Relaxed surfaces of WTa2B2 (P4/mbm)

Miller indices refer to the conventional cell with roughly a = 6.1 Å, c = 3.2 Å. A slab's termination, or an adsorbate's site, needn't be the most stable one. Unless it was free, the lattice is the bulk crystal's, which may come from another functional.

A (201) slab (16 B, 16 Ta and 8 W atoms), relaxed in r2SCAN:
40
Lattice="6.0943 0 0 0 8.9462 0 0 0 22.5817" pbc="T T F"
B 5.384 0.773 7.576
B 3.758 5.246 7.576
Ta 4.214 2.847 7.753
Ta 4.928 7.32 7.753
W 3.091 0.353 7.967
W 6.051 4.826 7.967
B 2.38 4.343 8.235
B 0.668 8.816 8.235
Ta 1.028 2.262 8.301
Ta 2.019 6.735 8.301
B 5.431 3.186 9.708
B 3.71 7.659 9.708
Ta 5.009 0.767 9.917
Ta 4.132 5.24 9.917
W 3.051 2.717 10.142
W 6.09 7.19 10.142
Ta 1.956 0.19 10.472
Ta 1.091 4.663 10.472
B 0.665 2.257 10.649
B 2.382 6.73 10.649
B 3.712 1.104 11.933
B 5.43 5.578 11.933
Ta 5.003 3.172 12.11
Ta 4.139 7.645 12.11
W 0.004 0.645 12.439
W 3.043 5.118 12.439
Ta 1.962 2.595 12.665
Ta 1.085 7.068 12.665
B 2.384 0.176 12.874
B 0.663 4.649 12.874
Ta 4.075 1.1 14.281
B 3.715 3.492 14.347
Ta 5.066 5.573 14.281
B 5.427 7.965 14.347
W 0.044 3.009 14.615
W 3.004 7.482 14.615
Ta 1.167 0.515 14.828
Ta 1.881 4.988 14.828
B 2.336 2.589 15.006
B 0.711 7.062 15.006

A (201) slab with O added as an adsorbate (16 B, 1 O, 16 Ta and 8 W atoms), relaxed in r2SCAN with the first 20 atoms held:
41
Lattice="6.0943 0 0 0 8.9462 0 0 0 22.5817" pbc="T T F"
B 5.384 0.773 6.326
B 3.758 5.246 6.326
Ta 4.214 2.847 6.503
Ta 4.928 7.32 6.503
W 3.091 0.353 6.717
W 6.051 4.826 6.717
B 2.38 4.343 6.985
B 0.668 8.816 6.985
Ta 1.028 2.262 7.051
Ta 2.019 6.735 7.051
B 5.431 3.186 8.458
B 3.71 7.659 8.458
Ta 5.009 0.767 8.667
Ta 4.132 5.24 8.667
W 3.051 2.717 8.892
W 6.09 7.19 8.892
Ta 1.956 0.19 9.222
Ta 1.091 4.663 9.222
B 0.665 2.257 9.399
B 2.382 6.73 9.399
B 3.711 1.108 10.703
B 5.434 5.579 10.674
Ta 5.005 3.17 10.871
Ta 4.133 7.65 10.861
W 6.092 0.647 11.202
W 3.048 5.121 11.189
Ta 1.97 2.591 11.413
Ta 1.087 7.077 11.413
B 2.369 0.182 11.637
B 0.671 4.653 11.626
B 3.679 3.512 13.029
Ta 5.08 5.579 13.017
B 5.434 7.907 13.006
Ta 4.079 1.097 13.111
W 0.043 3.038 13.378
W 3.013 7.487 13.362
Ta 1.121 0.525 13.623
Ta 1.882 4.996 13.579
B 2.323 2.613 13.729
B 0.725 7.076 13.747
O 5.567 1.461 14.517
